Relaxed crystal structures

K2CeTe3O12 (R-3m), relaxed in r2SCAN:
{"group": "R-3m", "cell": {"a": 7.256, "c": 19.192}, "sites": [["K", "6c", 0, 0, 0.3964], ["Ce", "3a", 0, 0, 0], ["Te", "9d", 0.5, 0, 0.5], ["O", "18h", 0.1329, 0.8671, 0.1834], ["O", "18h", 0.1395, 0.8605, 0.9294]]}

Cs2CeCl6 (Fm-3m), relaxed in r2SCAN:
{"group": "Fm-3m", "cell": {"a": 10.708}, "sites": [["Cs", "8c", 0.25, 0.25, 0.25], ["Ce", "4a", 0, 0, 0], ["Cl", "24e", 0.245, 0, 0]]}
